Relaxed point defects in Ga2MgGeN4 (Pmn21)

Each is one defect in a periodic cell, named by the atoms that it adds and removes. Nearby atoms may have rearranged, and its site needn't be the most stable one. Unless it was free, the lattice is the bulk crystal's, which may come from another functional.

One interstitial N atom (Ga16Ge8Mg8N33, charge +3), loosely relaxed in r2SCAN:
65
Lattice="6.4745 5.5063 -5.1785 6.4745 -5.5063 -5.1785 -6.4745 5.5063 -5.1785" pbc="T T T"
N 6.478 4.687 -13.469
Ga 4.843 3.751 -12.928
Ga 8.117 3.773 -12.933
N 6.482 1.054 -11.031
N 1.751 3.644 -10.998
N 4.758 3.669 -10.994
N 8.19 3.67 -10.998
N 1.723 9.18 -11.002
N 3.24 0.846 -10.88
N 9.711 0.834 -10.88
N 3.232 6.344 -10.869
Ga 1.627 1.827 -10.36
Ge 3.241 4.542 -10.351
Mg 6.472 4.605 -10.374
Ga 1.629 7.355 -10.381
Ga 4.802 1.855 -10.326
Ga 8.157 1.854 -10.323
N -0.511 4.39 -8.754
N 9.706 -1.052 -8.483
N 3.248 -1.033 -8.494
N 3.292 4.471 -8.474
N -1.542 1.779 -8.412
N 1.535 1.802 -8.4
N 4.955 1.864 -8.401
N 8.001 1.863 -8.4
N -1.527 7.389 -8.403
N 1.568 7.418 -8.413
N 6.469 4.691 -8.303
N 6.477 -0.847 -8.195
N 0.42 4.805 -8.248
Ga 4.818 -1.881 -7.811
Ga 8.137 -1.887 -7.781
Mg 9.654 0.831 -7.773
Mg 3.289 0.855 -7.774
Ge 6.476 1.011 -7.782
Ga 4.926 3.694 -7.753
Ga 8.012 3.698 -7.757
Mg -3.23 6.41 -7.772
Mg 3.251 6.411 -7.774
Ge 0.004 0.961 -7.729
Ga -2.048 3.392 -7.625
Ga 2.016 3.42 -7.617
Ge 0.027 6.947 -7.618
N 6.479 -4.458 -5.875
N 4.699 -1.882 -5.855
N 0.004 1.046 -5.875
N 6.478 1.078 -5.897
Mg 6.465 -0.925 -5.825
N 1.73 3.649 -5.778
N -1.727 3.658 -5.8
N 4.755 3.669 -5.816
N 3.251 0.837 -5.684
Ga 4.85 -3.693 -5.197
Ge 3.23 -0.965 -5.178
Ga 4.857 1.845 -5.19
Ge -3.26 4.568 -5.17
Ge 3.263 4.558 -5.158
Mg 6.477 4.611 -5.194
Ga -1.619 1.792 -5.145
Ga 1.624 1.787 -5.134
Mg 0.001 4.583 -5.143
N 3.173 -1.036 -3.299
N -1.512 1.821 -3.226
N 1.524 1.818 -3.214
Ge 0.003 0.967 -2.564

One interstitial N atom (Ga16Ge8Mg8N33, charge -1), loosely relaxed in r2SCAN:
65
Lattice="6.4745 5.5063 -5.1785 6.4745 -5.5063 -5.1785 -6.4745 5.5063 -5.1785" pbc="T T T"
N 6.464 4.701 -13.459
Ga 4.845 3.737 -12.943
Ga 8.134 3.846 -12.918
N 6.475 1.094 -11.059
N 1.744 3.64 -11.025
N 4.754 3.696 -11.003
N 8.201 3.721 -10.971
N 1.721 9.198 -11.001
N 3.251 0.854 -10.913
N 9.698 0.852 -10.923
N 3.21 6.343 -10.84
Ga 4.84 1.865 -10.36
Ga 8.119 1.87 -10.359
Mg 6.467 4.631 -10.382
Mg 0.007 10.128 -10.358
Ga 1.629 1.83 -10.337
Ge 3.221 4.532 -10.325
Ga 1.602 7.359 -10.319
N 3.302 -0.971 -8.477
N 9.686 -1.038 -8.497
N 3.315 4.384 -8.471
N 0.678 5.26 -8.547
N -1.596 1.725 -8.399
N 1.598 1.691 -8.402
N 4.992 1.853 -8.421
N 8.006 1.859 -8.413
N -0.067 3.953 -8.445
N -1.523 7.419 -8.401
N 1.587 7.615 -8.401
N 6.487 -0.843 -8.325
N 6.493 4.681 -8.299
Ga 4.865 -1.845 -7.778
Ga 8.085 -1.847 -7.779
Mg 3.319 0.912 -7.753
Ge -0.007 0.989 -7.769
Ge 6.49 0.965 -7.785
Ga 1.68 3.563 -7.769
Ga 4.919 3.67 -7.759
Ga 8.083 3.691 -7.76
Mg 3.126 6.359 -7.847
Mg 9.662 0.861 -7.75
Ga -1.719 3.555 -7.73
Ge 0.085 6.737 -7.747
N 6.47 -4.452 -5.878
N -0.009 1.071 -5.887
N 6.469 1.073 -5.925
N 4.747 -1.831 -5.84
N -1.747 3.657 -5.789
N 1.732 3.664 -5.828
N 4.769 3.686 -5.812
N 3.254 0.862 -5.671
Mg -0.001 4.616 -5.264
Ga 4.841 -3.657 -5.167
Ge 3.26 -0.944 -5.154
Mg 6.505 -0.9 -5.205
Ga -1.643 1.828 -5.15
Ga 1.62 1.841 -5.17
Ga 4.87 1.858 -5.168
Ge -3.241 4.573 -5.163
Ge 3.238 4.565 -5.19
N 3.228 -1.028 -3.284
N -1.543 1.818 -3.209
N 1.507 1.832 -3.229
Mg 3.257 0.921 -2.625
Ge -0.011 0.966 -2.57

One interstitial N atom (Ga16Ge8Mg8N33, charge -3), relaxed in r2SCAN:
65
Lattice="6.4745 5.5063 -5.1785 6.4745 -5.5063 -5.1785 -6.4745 5.5063 -5.1785" pbc="T T T"
Ga 8.037 3.834 -13.063
N 6.166 4.526 -13.002
Mg 3.286 6.419 -12.98
Ga 4.637 3.582 -12.823
N 6.464 1.094 -11.073
N 1.708 9.106 -11.108
N 3.295 0.836 -10.956
N 1.677 3.634 -10.979
N 8.233 3.672 -11.05
N 9.715 0.873 -10.896
N 4.613 3.597 -10.869
N 3.233 6.33 -10.898
Mg 6.413 4.596 -10.679
Ga 8.1 1.868 -10.385
Ga 1.621 7.342 -10.394
Ga 4.813 1.801 -10.306
Ge 3.158 4.542 -10.287
Mg 0.008 4.593 -10.329
Mg 0.057 10.136 -10.26
Ga 1.62 1.703 -10.232
N 1.475 -0.043 -9.117
N 9.64 -1.018 -8.462
N 3.46 -1.211 -8.43
N -1.45 1.825 -8.448
N 4.921 1.824 -8.361
N 7.987 1.807 -8.437
N 3.251 4.619 -8.416
N 6.482 4.626 -8.431
N -1.608 7.336 -8.442
N 1.474 7.419 -8.447
N 6.518 -0.836 -8.317
N 1.528 2.205 -8.319
N -0.043 4.781 -8.268
Mg 3.085 0.832 -7.917
Ge 0.16 0.894 -7.894
Ga 5.003 -1.903 -7.752
Ge 6.462 0.949 -7.764
Ga -1.601 3.656 -7.768
Ga 4.857 3.706 -7.786
Ga 8.08 3.65 -7.841
Ge -0.05 6.572 -7.775
Mg 3.242 6.565 -7.811
Ga 8.068 -1.854 -7.742
Ga 1.602 3.898 -7.681
N 6.443 -4.459 -5.992
N 6.458 1.021 -5.89
N 0.04 1.103 -5.949
N 4.803 -1.839 -5.81
N 3.23 0.85 -5.772
N -1.781 3.685 -5.841
N 4.772 3.705 -5.806
N 1.712 3.754 -5.751
Ga 4.882 -3.671 -5.198
Ge 3.253 -0.959 -5.235
Ga 4.825 1.848 -5.216
Ga -1.6 1.857 -5.24
Ga 1.623 1.868 -5.228
Mg -0.064 4.63 -5.217
Ge -3.375 4.587 -5.073
Ge 3.245 4.587 -5.148
N 3.246 -1.079 -3.36
N -1.455 1.809 -3.295
N 1.541 1.832 -3.262
Ge 0.023 0.906 -2.658
Mg 3.217 0.835 -2.633

One interstitial N atom (Ga16Ge8Mg8N33, charge +2, atomic moments summing to 0.7 μB), loosely relaxed in r2SCAN:
65
Lattice="6.4745 5.5063 -5.1785 6.4745 -5.5063 -5.1785 -6.4745 5.5063 -5.1785" pbc="T T T"
N 6.479 4.688 -13.472
Ga 4.864 3.715 -12.932
Ga 8.12 3.772 -12.937
N 6.49 1.051 -11.023
N 1.75 3.649 -10.999
N 4.762 3.667 -10.995
N 8.188 3.672 -10.997
N 1.722 9.184 -11
N 9.707 0.825 -10.884
N 3.243 0.85 -10.886
N 3.235 6.341 -10.868
Ga 1.626 1.833 -10.356
Ge 3.248 4.54 -10.35
Mg 6.472 4.604 -10.376
Ga 1.64 7.36 -10.365
Ga 4.827 1.85 -10.335
Ga 8.145 1.852 -10.326
N -0.531 4.423 -8.74
N 9.717 -1.068 -8.481
N 3.255 -1.007 -8.499
N 3.296 4.475 -8.475
N -1.566 1.751 -8.404
N 1.515 1.833 -8.399
N 4.957 1.859 -8.401
N 7.998 1.852 -8.395
N -1.496 7.365 -8.394
N 1.585 7.45 -8.406
N 6.462 4.685 -8.299
N 6.481 -0.849 -8.2
N 0.415 4.884 -8.175
Ga 4.821 -1.867 -7.812
Ga 8.135 -1.887 -7.779
Mg 9.655 0.821 -7.769
Mg 3.267 0.889 -7.777
Ge 6.474 1.001 -7.774
Ga 4.906 3.688 -7.752
Ga 8.009 3.688 -7.755
Mg 3.254 6.418 -7.782
Ge -0.003 0.961 -7.734
Ga -1.997 3.412 -7.678
Ga 1.905 3.515 -7.658
Ge 0.068 6.806 -7.656
N 6.475 -4.457 -5.874
N 4.69 -1.889 -5.866
N 0.004 1.046 -5.876
N 6.488 1.071 -5.892
N 1.729 3.648 -5.78
N -1.725 3.658 -5.828
N 4.76 3.659 -5.81
Mg 6.454 -0.932 -5.733
N 3.252 0.834 -5.686
Ga 4.84 -3.695 -5.188
Ge 3.227 -0.967 -5.178
Ga -1.619 1.802 -5.156
Ga 4.862 1.832 -5.174
Ge 3.26 4.544 -5.161
Ge -3.251 4.569 -5.18
Mg 0.002 4.587 -5.151
Mg 6.476 4.609 -5.193
Ga 1.63 1.799 -5.146
N 3.155 -1.051 -3.301
N -1.506 1.828 -3.233
N 1.527 1.814 -3.217
Mg 3.256 0.893 -2.605
Ge 0.005 0.965 -2.565

One interstitial N atom (Ga16Ge8Mg8N33, charge -2, atomic moments summing to 0.8 μB), loosely relaxed in r2SCAN:
65
Lattice="6.4745 5.5063 -5.1785 6.4745 -5.5063 -5.1785 -6.4745 5.5063 -5.1785" pbc="T T T"
Ga 8.047 3.784 -13.009
Ga 4.637 3.554 -12.86
N 6.177 4.515 -12.769
N 6.453 1.086 -11.074
N 1.756 9.112 -11.113
N 1.683 3.658 -10.992
N 8.256 3.664 -11.022
N 3.224 0.81 -10.869
N 9.72 0.871 -10.901
N 4.615 3.583 -10.894
N 3.24 6.341 -10.901
Mg 6.434 4.597 -10.623
Ga 8.101 1.858 -10.383
Ga 1.625 7.343 -10.389
Ga 1.581 1.775 -10.265
Ga 4.805 1.794 -10.3
Mg 0.008 4.61 -10.35
Ge 3.175 4.55 -10.304
N 1.166 -0.145 -8.985
N 3.405 -1.163 -8.477
N 9.653 -1.019 -8.476
N -1.467 1.828 -8.446
N 4.921 1.826 -8.363
N 7.988 1.813 -8.438
N 1.537 2.156 -8.356
N 3.265 4.608 -8.435
N 6.487 4.646 -8.396
N -1.608 7.306 -8.439
N 1.473 7.411 -8.442
N 6.508 -0.827 -8.324
N -0.017 4.759 -8.284
Mg 3.084 0.836 -7.915
Ga 8.098 3.654 -7.857
Ga 4.965 -1.864 -7.769
Ga 8.066 -1.836 -7.755
Ge 0.11 0.936 -7.83
Mg 9.752 0.911 -7.804
Ge 6.464 0.958 -7.767
Ga -1.584 3.663 -7.794
Ga 4.858 3.699 -7.793
Ge -0.043 6.548 -7.775
Mg 3.242 6.543 -7.811
Ga 1.628 3.863 -7.715
N 6.452 -4.421 -6.005
N 6.466 1.038 -5.895
N 0.052 1.129 -5.912
N -1.725 3.677 -5.86
N 4.801 -1.827 -5.825
N 3.233 0.849 -5.78
N 1.736 3.746 -5.783
N 4.781 3.699 -5.809
Mg 6.555 4.643 -5.301
Ga 4.875 -3.661 -5.205
Ge 3.264 -0.949 -5.219
Ga -1.595 1.848 -5.23
Ga 4.825 1.839 -5.218
Ga 1.65 1.88 -5.216
Mg -0.02 4.627 -5.224
Ge 3.256 4.587 -5.163
Ge -3.271 4.511 -5.144
N 3.26 -1.059 -3.346
N -1.474 1.838 -3.289
N 1.551 1.847 -3.259
Ge 0.02 0.946 -2.674
Mg 3.203 0.842 -2.589

One interstitial Mg atom (Ga16Ge8Mg9N32, charge +2), loosely relaxed in r2SCAN:
65
Lattice="6.4745 5.5063 -5.1785 6.4745 -5.5063 -5.1785 -6.4745 5.5063 -5.1785" pbc="T T T"
N 6.489 4.646 -13.471
Ga 4.873 3.669 -12.937
Ga 8.105 3.669 -12.937
N 6.49 1.013 -11.094
N 4.738 3.669 -10.997
N 8.239 3.67 -10.997
N 1.768 9.215 -10.989
N 3.357 0.782 -10.94
N 9.623 0.782 -10.941
N 1.667 3.62 -10.927
N 3.235 6.337 -10.875
Ga 1.818 1.692 -10.453
Ga 4.898 1.846 -10.384
Ga 8.083 1.846 -10.384
Mg 6.488 4.576 -10.357
Ga 1.662 7.401 -10.351
Ge 3.228 4.535 -10.33
Mg 0.015 2.937 -9.514
N 3.258 -1.024 -8.45
N -1.461 1.873 -8.452
N 3.252 4.47 -8.466
N 9.719 -1.024 -8.45
N 1.489 1.872 -8.449
N 4.95 1.884 -8.446
N 8.026 1.883 -8.446
N 0.014 4.638 -8.37
N -1.496 7.355 -8.419
N 1.524 7.355 -8.418
N 6.49 4.685 -8.263
N 6.488 -0.793 -8.166
Mg 3.248 0.931 -7.783
Mg 9.728 0.931 -7.783
Ge 6.488 1.076 -7.819
Ga 4.875 3.701 -7.755
Ga 8.105 3.7 -7.755
Mg 3.228 6.409 -7.843
Ge 0.014 6.46 -7.797
Ga 4.865 -1.839 -7.746
Ga 8.111 -1.836 -7.746
Ge 0.013 0.898 -7.718
Ga -1.661 3.713 -7.673
Ga 1.69 3.714 -7.672
N 6.489 1.289 -5.964
N 0.014 1.011 -5.866
N 6.49 -4.418 -5.837
N -1.676 3.634 -5.764
N 1.705 3.634 -5.763
N 4.735 3.709 -5.811
N 4.834 -1.886 -5.749
N 3.267 0.833 -5.695
Mg 6.488 -0.609 -5.634
Ga 4.687 -3.814 -5.275
Ge 3.275 -0.97 -5.152
Ga 4.842 1.895 -5.173
Mg 6.489 4.592 -5.202
Ga -1.607 1.796 -5.148
Ga 1.633 1.796 -5.146
Ge -3.187 4.521 -5.142
Ge 3.216 4.521 -5.141
Mg 0.014 4.606 -5.121
N 3.252 -1.036 -3.288
N -1.504 1.846 -3.197
N 1.53 1.846 -3.194
Mg 3.275 0.903 -2.665
Ge 0.013 0.972 -2.556

One interstitial Ga atom (Ga17Ge8Mg8N32, charge +3), loosely relaxed in r2SCAN:
65
Lattice="6.4745 5.5063 -5.1785 6.4745 -5.5063 -5.1785 -6.4745 5.5063 -5.1785" pbc="T T T"
N 6.475 4.638 -13.464
Ga 4.861 3.654 -12.928
Ga 8.089 3.655 -12.928
N 6.475 1.015 -11.09
N 4.702 3.656 -10.995
N 8.248 3.656 -10.995
N 1.751 9.19 -10.991
N 3.323 0.77 -10.924
N 9.629 0.771 -10.923
N 1.622 3.598 -10.917
N 3.22 6.321 -10.885
Ga 1.758 1.661 -10.469
Ga 4.868 1.836 -10.388
Ga 8.083 1.836 -10.388
Mg 6.475 4.551 -10.371
Ga 1.639 7.373 -10.356
Ge 3.205 4.529 -10.319
Ga 0.003 3.115 -9.468
N -1.417 1.92 -8.478
N 1.419 1.92 -8.478
N 4.923 1.888 -8.455
N 8.027 1.887 -8.455
N 3.23 4.465 -8.457
N 3.231 -1.024 -8.435
N 9.719 -1.024 -8.435
N -1.509 7.342 -8.421
N 1.511 7.342 -8.421
N 6.475 4.666 -8.283
N 6.475 -0.791 -8.154
N 0.001 4.587 -8.205
Ga 4.834 -1.867 -7.796
Ga 8.116 -1.867 -7.796
Mg 3.232 0.933 -7.795
Mg 9.718 0.933 -7.795
Ge 6.475 1.122 -7.848
Ga 4.862 3.701 -7.755
Ga 8.089 3.701 -7.755
Mg 3.209 6.4 -7.827
Ge 0.001 6.467 -7.791
Ge 0.001 0.886 -7.709
Ga -1.714 3.716 -7.595
Ga 1.716 3.716 -7.594
Mg 6.474 -0.665 -5.999
N 6.475 1.261 -5.976
N 6.476 -4.476 -5.858
N 0.001 1.001 -5.863
N 4.726 3.684 -5.812
N 4.853 -1.908 -5.739
N 3.256 0.815 -5.707
N -1.705 3.617 -5.709
N 1.707 3.617 -5.709
Ga 4.719 -3.844 -5.29
Ga 4.837 1.866 -5.177
Mg 6.475 4.548 -5.195
Ge 3.271 -0.977 -5.141
Ga -1.628 1.77 -5.138
Ga 1.629 1.77 -5.138
Ge -3.225 4.51 -5.126
Ge 3.227 4.51 -5.125
Mg 0.001 4.604 -5.127
N 3.246 -1.041 -3.279
N -1.52 1.82 -3.192
N 1.521 1.82 -3.192
Ge 0.001 0.942 -2.573
Mg 3.267 0.893 -2.649

One interstitial Ga atom (Ga17Ge8Mg8N32, charge +1), loosely relaxed in r2SCAN:
65
Lattice="6.4745 5.5063 -5.1785 6.4745 -5.5063 -5.1785 -6.4745 5.5063 -5.1785" pbc="T T T"
N 6.489 4.668 -13.479
Ga 4.9 3.664 -12.917
Ga 8.076 3.662 -12.918
N 1.875 3.616 -11.19
N 6.489 1.133 -10.996
N 4.792 3.683 -10.982
N 8.187 3.684 -10.983
N 1.706 9.156 -11.012
N 3.26 0.828 -10.902
N 9.715 0.827 -10.903
N 3.235 6.338 -10.886
Ga 1.668 1.837 -10.443
Ga 4.846 1.863 -10.351
Ga 8.13 1.864 -10.35
Ge 3.251 4.535 -10.384
Mg 6.489 4.605 -10.371
Ga 1.615 7.32 -10.362
Ga 0.012 3.462 -9.2
N 3.164 -0.997 -8.476
N 9.812 -0.996 -8.477
N 3.256 4.466 -8.487
N -1.474 1.905 -8.405
N 1.504 1.901 -8.401
N 4.942 1.866 -8.419
N 8.034 1.866 -8.418
N -1.486 7.337 -8.406
N 1.512 7.335 -8.407
N 6.488 -0.839 -8.265
N 6.488 4.673 -8.308
Ga 4.778 -1.863 -7.93
Ga 8.197 -1.864 -7.933
Mg 3.247 0.919 -7.786
Mg 9.73 0.92 -7.786
Ge 6.488 1.035 -7.845
Ga 4.898 3.689 -7.774
Ga 8.079 3.69 -7.774
Mg 3.235 6.409 -7.807
Ge 0.014 0.932 -7.733
Ge 0.013 6.495 -7.679
N 0.013 4.616 -7.62
Ga -1.786 3.678 -7.527
Ga 1.813 3.678 -7.529
Mg 6.492 -0.937 -6.08
N 4.631 -1.888 -6.008
N 6.488 1.071 -5.958
N 6.488 -4.488 -5.891
N 0.013 1.052 -5.884
N 4.797 3.65 -5.834
N 3.268 0.831 -5.707
N -1.791 3.627 -5.648
N 1.819 3.626 -5.649
Ga 4.831 -3.67 -5.267
Mg 0.014 4.615 -5.322
Ge 3.252 -0.97 -5.205
Ga -1.633 1.774 -5.151
Ga 1.66 1.771 -5.152
Ga 4.886 1.814 -5.182
Mg 6.489 4.59 -5.203
Ge -3.311 4.558 -5.141
Ge 3.338 4.558 -5.141
N 3.247 -1.04 -3.308
N -1.508 1.797 -3.235
N 1.534 1.796 -3.236
Mg 3.266 0.903 -2.627
Ge 0.013 0.952 -2.582

One interstitial Ga atom (Ga17Ge8Mg8N32, charge +2, atomic moments summing to 0.8 μB), loosely relaxed in r2SCAN:
65
Lattice="6.4745 5.5063 -5.1785 6.4745 -5.5063 -5.1785 -6.4745 5.5063 -5.1785" pbc="T T T"
N 6.475 4.649 -13.475
Ga 4.876 3.654 -12.925
Ga 8.074 3.654 -12.926
N 1.775 3.624 -11.054
N 6.476 1.048 -11.047
N 4.757 3.661 -10.992
N 8.193 3.661 -10.992
N 1.725 9.162 -11.004
N 3.279 0.8 -10.913
N 9.672 0.8 -10.913
N 3.231 6.332 -10.886
Ga 1.699 1.749 -10.472
Ga 4.853 1.841 -10.371
Ga 8.098 1.841 -10.372
Ge 3.246 4.535 -10.353
Mg 6.475 4.574 -10.371
Ga 1.624 7.337 -10.358
Ga 0.002 3.21 -9.303
N 3.187 -1.012 -8.46
N 9.763 -1.012 -8.459
N 3.246 4.464 -8.473
N -1.457 1.906 -8.426
N 1.459 1.905 -8.426
N 4.93 1.866 -8.437
N 8.02 1.866 -8.437
N -1.506 7.336 -8.414
N 1.508 7.337 -8.414
N 6.475 4.661 -8.305
N 6.475 -0.826 -8.194
N 0.001 4.608 -7.972
Ga 4.789 -1.867 -7.852
Ga 8.161 -1.867 -7.852
Mg 3.23 0.925 -7.792
Mg 9.72 0.925 -7.792
Ge 6.476 1.068 -7.835
Ga 4.877 3.687 -7.766
Ga 8.074 3.687 -7.766
Mg 3.219 6.402 -7.819
Ge 0.001 0.896 -7.709
Ge 0.001 6.482 -7.74
Ga -1.76 3.707 -7.562
Ga 1.762 3.707 -7.562
Mg 6.475 -0.824 -6.024
N 6.475 1.142 -5.954
N 6.475 -4.517 -5.892
N 4.701 -1.882 -5.876
N 0.001 1.024 -5.865
N 4.752 3.655 -5.825
N 3.245 0.826 -5.708
N -1.746 3.635 -5.682
N 1.748 3.634 -5.682
Ga 4.778 -3.757 -5.294
Ge 3.23 -0.972 -5.174
Ga 4.852 1.831 -5.179
Mg 0.001 4.605 -5.179
Mg 6.475 4.555 -5.202
Ga -1.635 1.78 -5.146
Ga 1.636 1.78 -5.146
Ge -3.277 4.535 -5.136
Ge 3.279 4.535 -5.136
N 3.23 -1.042 -3.295
N -1.52 1.81 -3.215
N 1.522 1.81 -3.215
Ge 0.001 0.938 -2.587
Mg 3.257 0.895 -2.64

One interstitial Ge atom (Ga16Ge9Mg8N32, charge +4), loosely relaxed in r2SCAN:
65
Lattice="6.4745 5.5063 -5.1785 6.4745 -5.5063 -5.1785 -6.4745 5.5063 -5.1785" pbc="T T T"
N 6.487 4.689 -13.499
Ga 8.07 3.636 -12.972
Ga 4.864 3.738 -12.916
N 1.683 9.114 -11.07
N 6.477 1.016 -11.035
N 1.712 3.678 -10.971
N 4.756 3.679 -10.966
N 8.198 3.667 -11.038
N 9.708 0.863 -10.889
N 3.234 6.339 -10.893
N 3.233 0.781 -10.765
Ga 1.599 1.858 -10.422
Ga 4.864 1.856 -10.425
Ga 8.09 1.851 -10.356
Ge 3.232 4.562 -10.364
Mg 6.505 4.606 -10.44
Ga 1.627 7.304 -10.36
N 3.233 -1.265 -8.587
Mg 3.228 0.654 -8.641
N 9.708 -1.004 -8.467
N 3.234 4.472 -8.465
N -1.458 1.854 -8.429
N 7.921 1.854 -8.427
N -0.094 4.74 -8.354
N 6.567 4.743 -8.357
N 1.484 7.324 -8.419
N 6.453 -0.815 -8.319
N 1.64 1.911 -8.313
N 4.818 1.914 -8.301
N -1.535 7.395 -8.301
Ga 1.471 3.856 -7.935
Ga 5 3.865 -7.942
Ga 4.871 -1.87 -7.793
Mg 9.707 0.959 -7.802
Ga -1.635 3.671 -7.822
Ga 8.104 3.671 -7.821
Mg 3.233 6.469 -7.799
Ga 8.077 -1.768 -7.74
Ge 0.023 0.97 -7.741
Ge 6.442 0.969 -7.737
Mg -3.243 6.404 -7.731
Ge -0.01 6.502 -7.726
Ge 3.246 2.386 -6.879
N 6.465 -4.49 -5.86
N 4.746 -1.839 -5.859
N 0.001 1.033 -5.885
N 6.467 1.032 -5.88
N 1.865 3.539 -5.944
N 4.61 3.542 -5.94
N -1.688 3.608 -5.891
N 3.235 0.948 -5.639
Mg 6.44 -0.902 -5.259
Ge -3.24 4.365 -5.281
Ga 4.852 -3.656 -5.179
Ge 3.234 -0.983 -5.232
Ga -1.632 1.797 -5.182
Mg -0.01 4.567 -5.227
Mg 6.476 4.565 -5.231
Ge 3.234 4.628 -5.126
Ga 1.49 1.776 -5.002
Ga 4.98 1.775 -4.992
N 3.234 -1.01 -3.357
N -1.492 1.818 -3.241
N 1.527 1.891 -3.131
Ge 0.004 0.999 -2.551

One interstitial Ge atom (Ga16Ge9Mg8N32, charge +2), loosely relaxed in r2SCAN:
65
Lattice="6.4745 5.5063 -5.1785 6.4745 -5.5063 -5.1785 -6.4745 5.5063 -5.1785" pbc="T T T"
N 6.475 4.655 -13.483
Ga 4.885 3.65 -12.92
Ga 8.065 3.651 -12.921
N 1.835 3.623 -11.129
N 6.475 1.064 -11.027
N 4.779 3.662 -10.987
N 8.17 3.662 -10.988
N 1.706 9.149 -11.01
N 3.274 0.802 -10.913
N 9.678 0.803 -10.912
N 3.234 6.333 -10.891
Ga 1.701 1.787 -10.497
Ga 4.852 1.843 -10.36
Ga 8.099 1.843 -10.361
Ge 3.255 4.532 -10.375
Mg 6.475 4.586 -10.363
Ga 1.612 7.317 -10.363
Ge 0.008 3.297 -9.227
N 3.158 -1 -8.467
N 9.792 -1.001 -8.464
N 3.251 4.464 -8.484
N -1.453 1.928 -8.423
N 1.45 1.933 -8.424
N 4.934 1.86 -8.426
N 8.016 1.86 -8.427
N -1.501 7.327 -8.414
N 1.504 7.328 -8.414
N 6.476 4.67 -8.301
N 6.475 -0.842 -8.225
Ga 4.766 -1.864 -7.896
Ga 8.183 -1.864 -7.894
Mg 3.228 0.927 -7.795
Mg 9.72 0.926 -7.793
Ge 6.475 1.04 -7.83
Ga 4.888 3.684 -7.771
Ga 8.064 3.684 -7.772
N 0.004 4.587 -7.798
Mg 3.221 6.403 -7.819
Ge -0.001 0.895 -7.71
Ge 0.002 6.488 -7.713
Ga -1.813 3.7 -7.518
Ga 1.818 3.704 -7.513
Mg 6.471 -0.914 -6.061
N 4.637 -1.885 -5.955
N 6.476 -4.49 -5.889
N 0.001 1.035 -5.872
N 6.475 1.074 -5.944
N 4.77 3.643 -5.83
N 3.242 0.827 -5.713
N -1.774 3.63 -5.651
N 1.777 3.63 -5.647
Ga 4.777 -3.717 -5.313
Ge 3.221 -0.975 -5.199
Ga 4.864 1.81 -5.185
Mg 0.001 4.601 -5.223
Mg 6.475 4.574 -5.209
Ga -1.64 1.772 -5.145
Ga 1.641 1.772 -5.143
Ge -3.309 4.539 -5.134
Ge 3.312 4.541 -5.131
N 3.226 -1.044 -3.307
N -1.522 1.804 -3.224
N 1.525 1.804 -3.222
Ge 0.001 0.949 -2.585
Mg 3.256 0.895 -2.642

One interstitial Ge atom (Ga16Ge9Mg8N32, charge +3, atomic moments summing to 0.8 μB), loosely relaxed in r2SCAN:
65
Lattice="6.4745 5.5063 -5.1785 6.4745 -5.5063 -5.1785 -6.4745 5.5063 -5.1785" pbc="T T T"
N 6.475 4.644 -13.477
Ga 4.872 3.649 -12.926
Ga 8.078 3.649 -12.926
N 6.476 1.021 -11.07
N 1.755 3.62 -11.02
N 4.751 3.651 -10.995
N 8.2 3.651 -10.996
N 1.729 9.166 -11.003
N 3.299 0.784 -10.918
N 9.652 0.785 -10.918
N 3.237 6.331 -10.894
Ga 1.731 1.725 -10.519
Ga 4.865 1.833 -10.376
Ga 8.087 1.833 -10.376
Mg 6.475 4.563 -10.365
Ga 1.628 7.342 -10.365
Ge 3.252 4.536 -10.35
Ge 0.002 3.153 -9.293
N -1.41 1.946 -8.454
N 1.412 1.946 -8.454
N 3.252 4.469 -8.474
N 3.192 -1.008 -8.449
N 9.759 -1.008 -8.448
N 4.932 1.871 -8.443
N 8.018 1.871 -8.443
N -1.508 7.333 -8.423
N 1.509 7.334 -8.423
N 6.476 4.669 -8.297
N 6.475 -0.82 -8.179
N 0.001 4.578 -8.029
Ga 4.798 -1.858 -7.844
Ga 8.152 -1.858 -7.843
Mg 3.234 0.934 -7.799
Mg 9.717 0.934 -7.799
Ge 6.476 1.077 -7.83
Ga 4.882 3.691 -7.764
Ga 8.069 3.69 -7.765
Mg 3.215 6.403 -7.826
Ge 0.001 6.49 -7.76
Ge 0.001 0.869 -7.688
Ga -1.789 3.729 -7.54
Ga 1.792 3.729 -7.54
Mg 6.475 -0.803 -6.018
N 6.475 1.153 -5.952
N 6.475 -4.497 -5.882
N 0.001 1.018 -5.855
N 4.721 -1.886 -5.842
N 4.747 3.66 -5.824
N 3.239 0.825 -5.715
N -1.736 3.632 -5.674
N 1.738 3.632 -5.674
Ga 4.746 -3.78 -5.34
Ge 3.224 -0.97 -5.171
Ga 4.848 1.836 -5.187
Mg 6.475 4.555 -5.204
Ga -1.635 1.777 -5.136
Ga 1.636 1.777 -5.135
Ge -3.273 4.525 -5.126
Ge 3.275 4.526 -5.126
Mg 0.001 4.602 -5.147
N 3.225 -1.037 -3.295
N -1.523 1.819 -3.202
N 1.524 1.819 -3.202
Ge 0.001 0.944 -2.587
Mg 3.26 0.897 -2.647
